Relaxed surfaces of Hf3Te4 (C2/m)

Miller indices refer to the conventional cell with roughly a = 15.4 Å, b = 3.9 Å, c = 7.0 Å, beta = 116.9°. A slab's termination, or an adsorbate's site, needn't be the most stable one. Unless it was free, the lattice is the bulk crystal's, which may come from another functional.

A (20-1) slab with H added as an adsorbate (HHf12Te16), relaxed in RPBE with the first 18 atoms held:
29
Lattice="1.9643 7.6004 0 -7.8573 0 0 0 0 25.5198" pbc="T T F"
Te -3.929 6.509 6.257
Te 0 6.509 6.257
Te -3.929 2.403 6.574
Te 0 2.403 6.574
Hf -5.893 4.46 7.17
Hf -1.964 4.46 7.17
Hf -5.893 7.585 8.239
Hf -1.964 7.585 8.239
Hf -3.929 3.076 9.437
Hf 0 3.076 9.437
Te -5.893 5.169 9.896
Te -1.964 5.169 9.896
Te -5.893 0.972 10.26
Te -1.964 0.972 10.26
Te -3.929 3.06 12.76
Te 0 3.06 12.76
Te -5.893 6.463 13.124
Te -1.964 6.463 13.124
Hf -5.862 0.964 13.532
Hf -1.994 0.957 13.528
Hf -5.9 4.045 14.788
Hf -1.958 4.021 14.76
Hf -1.968 7.11 15.855
Hf -5.887 7.097 15.993
Te -5.874 1.596 16.384
Te -1.98 1.585 16.381
Te -3.899 5.023 16.745
Te -0.029 5.023 16.749
H -5.89 7.116 17.865

A (20-1) slab with OH added as an adsorbate (HHf12OTe16), relaxed in RPBE with the first 18 atoms held:
30
Lattice="1.9643 7.6004 0 -7.8573 0 0 0 0 25.5198" pbc="T T F"
Te -3.929 6.509 6.257
Te 0 6.509 6.257
Te -3.929 2.403 6.574
Te 0 2.403 6.574
Hf -5.893 4.46 7.17
Hf -1.964 4.46 7.17
Hf -5.893 7.585 8.239
Hf -1.964 7.585 8.239
Hf -3.929 3.076 9.437
Hf 0 3.076 9.437
Te -5.893 5.169 9.896
Te -1.964 5.169 9.896
Te -5.893 0.972 10.26
Te -1.964 0.972 10.26
Te -3.929 3.06 12.76
Te 0 3.06 12.76
Te -5.893 6.463 13.124
Te -1.964 6.463 13.124
Hf -5.949 0.954 13.501
Hf -1.907 0.958 13.518
Hf -5.881 4.022 14.704
Hf -1.977 4.063 14.773
Hf -5.904 7.1 15.845
Hf -1.946 7.044 16.183
Te -5.925 1.583 16.328
Te -1.929 1.606 16.345
Te -4.007 4.94 16.721
Te 0.083 4.943 16.708
O -1.957 7.074 18.156
H -2.023 6.407 18.851

A (20-1) slab with OH added as an adsorbate (HHf12OTe16), relaxed in RPBE with the first 18 atoms held:
30
Lattice="1.9643 7.6004 0 -7.8573 0 0 0 0 25.5198" pbc="T T F"
Te -3.929 6.509 6.257
Te 0 6.509 6.257
Te -3.929 2.403 6.574
Te 0 2.403 6.574
Hf -5.893 4.46 7.17
Hf -1.964 4.46 7.17
Hf -5.893 7.585 8.239
Hf -1.964 7.585 8.239
Hf -3.929 3.076 9.437
Hf 0 3.076 9.437
Te -5.893 5.169 9.896
Te -1.964 5.169 9.896
Te -5.893 0.972 10.26
Te -1.964 0.972 10.26
Te -3.929 3.06 12.76
Te 0 3.06 12.76
Te -5.893 6.463 13.124
Te -1.964 6.463 13.124
Hf -5.899 0.968 13.494
Hf -1.969 0.932 13.616
Hf -5.916 4.014 14.784
Hf -1.895 4.086 14.764
O 0.034 4.168 15.618
Hf -1.871 7.135 15.998
Hf 1.832 7.173 15.973
Te -5.886 1.504 16.373
Te -2.048 1.783 16.39
H 0.03 4.629 16.532
Te -3.961 5.103 16.695
Te -0.003 6.262 18.052
